MgTiAu2Si2 (P-6m2)

This crystal was modelled from MgScAu2Si2 (P-6m2; itself a constructed crystal) by replacing Sc by Ti.

The geometry is from r2SCAN (our DFT code, 500 eV cutoff) under symmetry constraints. Single-point runs followed with PBEsol+SOC (VASP). Values from PBEsol (our DFT code) and the machine-learned potential MACE-MPA-0 follow a separate relaxation.

Computing times, on virtual CPUs of a shared AMD EPYC server
Method | k-points | One run
r2SCAN (our DFT code) | 10×10×5 | 98 s on 1 CPU
r2SCAN (GPAW) | 10×10×5 | not given
PBEsol (our DFT code) | 10×10×5 | 49 s on 1 CPU
PBEsol+SOC (VASP) | 10×10×5 | not given
r2SCAN+D3(BJ)-ATM (our DFT code) | 10×10×5 | 72 s on 1 CPU
r2SCAN-L (VASP) | 10×10×5 | not given
HSE06 (our DFT code) | 10×10×5 | 2.7 min on 8 CPUs
MACE-MPA-0 | n/a | under 1 s on 1 CPU
PBEsol+DMFT (w2dynamics) | 14×14×8 | not given
One run is the wall time to compute the 6-atom cell from scratch, at fixed geometry with those k-points, plus any analysis of its bands, orbitals and charges, which differs between methods. DMFT's k-points and times are for primitive cells, which can have fewer atoms, and one run covers its bands and all the iterations of its loop.

r2SCAN tends to overstate a metal's moments. The density of states is a broadened average over interpolated bands, and can be 20% or more from the value at the Fermi level itself. The spins were started parallel, and another order may lie lower.

The crystal is hexagonal (P-6m2). Its primitive cell in extended XYZ format, in Å:
6
Lattice="4.1114 0 0 -2.0557 3.5606 0 0 0 6.8601" pbc="T T T"
Mg 0 0 3.43
Si 2.056 1.187 1.253
Si 2.056 1.187 5.607
Ti 0 0 0
Au 0 2.374 1.949
Au 0 2.374 4.911

Property | Method and value
Formation energy (eV/atom) | r2SCAN gives −0.475, PBEsol gives −0.508, MACE-MPA-0 gives −0.406
Spin moment per atom (μB) | r2SCAN gives 0.05, PBEsol gives 0.03, PBEsol+SOC gives 0.03
Volume per atom (Å³) | r2SCAN gives 16.74, PBEsol gives 16.45, MACE-MPA-0 gives 16.90
Bulk modulus (GPa) | PBEsol gives 125, MACE-MPA-0 gives 100
Density of states at E_F (states/eV per atom) | r2SCAN gives 0.29, PBEsol gives 0.43, PBEsol+SOC gives 0.43
Shear modulus (GPa) | PBEsol gives 63, MACE-MPA-0 gives 42
Debye temperature from elasticity (K) | PBEsol gives 349, MACE-MPA-0 gives 287
Highest phonon at Γ (cm⁻¹) | PBEsol gives 329, MACE-MPA-0 gives 264

It has no band gap in r2SCAN, and the states at the Fermi level are mainly Ti d. It has none in HSE06 either. Dynamical mean-field theory (PBEsol+DMFT in w2dynamics; U = 3.7 eV and J = 0.57 eV on Ti d) describes the paramagnet at 600 K. Such results depend on U and J. The paramagnet is a Fermi liquid. It has a mass enhancement of 1.2 and no large unscreened d moment.

At 0 K, PBEsol finds no imaginary vibration at the zone centre.